Relaxed structures from a DFT study of the reaction SiHCl3(g) → SiHCl2* + Cl* (dissociative adsorption; SiHCl2 goes to the C atom and Cl to the Si atom) at two bonded surface atoms (bare Si and bare C) on otherwise H-covered 4H-SiC(11-20)

They can include metastable forms and reference structures, such as a clean host or a free molecule. Learned potentials proposed many of the starting structures, and made any amorphous part.

A slab (C40Cl3H31Si41), relaxed in r2SCAN+rVV10 with the first 32 atoms held:
115
Lattice="10.6518 0 0 0 10.0684 0 0 0 25" pbc="T T F"
H 0.185 2.021 6
H 5.511 2.021 6
H 3.736 4.538 6
H 9.062 4.538 6
H 1.59 7.055 6
H 6.916 7.055 6
H 3.365 9.572 6
H 8.691 9.572 6
H 3.172 2.25 6.335
H 8.498 2.25 6.335
H 1.397 4.767 6.335
H 6.723 4.767 6.335
H 3.929 7.284 6.335
H 9.255 7.284 6.335
H 0.379 9.801 6.335
H 5.704 9.801 6.335
Si 2.663 0 7.217
Si 7.989 0 7.217
C 2.663 1.89 7.217
C 7.989 1.89 7.217
Si 0.888 2.517 7.217
Si 6.213 2.517 7.217
C 0.888 4.407 7.217
C 6.213 4.407 7.217
Si 4.438 5.034 7.217
Si 9.764 5.034 7.217
C 4.438 6.924 7.217
C 9.764 6.924 7.217
Si 0.888 7.551 7.217
Si 6.213 7.551 7.217
C 0.888 9.441 7.217
C 6.213 9.441 7.217
Si 5.318 0.004 8.74
Si 10.641 0.004 8.738
C -0.001 1.895 8.743
C 5.325 1.895 8.742
Si 3.556 2.516 8.74
Si 8.88 2.521 8.74
C 3.55 4.399 8.748
C 8.882 4.402 8.744
Si 1.779 5.039 8.741
Si 7.112 5.037 8.737
C 1.776 6.929 8.744
C 7.102 6.929 8.743
Si 3.545 7.556 8.737
Si 8.871 7.555 8.739
C 3.546 9.436 8.745
C 8.872 9.436 8.745
Si 2.655 0.003 10.277
Si 7.983 0.004 10.28
C 2.662 1.895 10.275
C 7.99 1.895 10.275
Si 0.888 2.519 10.28
Si 6.217 2.523 10.28
C 0.889 4.407 10.276
C 6.23 4.411 10.268
Si 4.46 5.036 10.261
Si 9.763 5.037 10.282
C 4.437 6.927 10.274
C 9.761 6.929 10.276
Si 0.879 7.555 10.277
Si 6.216 7.554 10.282
C 0.881 9.441 10.275
C 6.209 9.438 10.274
Si 5.32 0.004 11.81
Si 10.641 0.004 11.812
C 5.324 1.884 11.812
C 10.65 1.892 11.817
Si 3.562 2.503 11.811
Si 8.879 2.525 11.813
C 3.526 4.392 11.833
C 8.882 4.403 11.819
Si 1.764 5.043 11.815
C 1.773 6.928 11.816
C 7.104 6.931 11.821
Si 3.534 7.567 11.798
Si 8.87 7.558 11.814
C 3.546 9.439 11.815
C 8.872 9.44 11.819
Si 7.11 5.035 11.852
Si 4.644 5.104 13.102
Si 2.653 0.009 13.341
Si 7.976 0.025 13.341
C 2.645 1.882 13.319
C 7.967 1.893 13.318
Si 0.892 2.524 13.339
Si 6.227 2.578 13.328
C 0.857 4.388 13.316
C 6.214 4.394 13.314
C 4.463 6.916 13.299
C 9.777 6.918 13.325
Si 0.875 7.559 13.339
C 0.908 9.42 13.315
C 6.232 9.426 13.315
Si 9.753 5.043 13.354
Si 6.231 7.565 13.356
H 3.165 2.245 14.214
H 8.474 2.268 14.215
H 1.364 4.747 14.221
H 3.94 7.198 14.219
H 9.267 7.293 14.22
H 0.393 9.769 14.22
H 5.721 9.783 14.219
H 0.207 2.057 14.581
H 5.533 2.085 14.566
H 9.09 4.575 14.601
H 1.575 7.091 14.575
H 6.891 7.117 14.613
H 3.343 9.606 14.578
H 8.663 9.625 14.581
Cl 3.626 4.527 15.75
H 6.516 4.343 15.891
Si 5.394 4.359 16.832
Cl 5.259 2.656 17.923
Cl 5.477 5.97 18.061
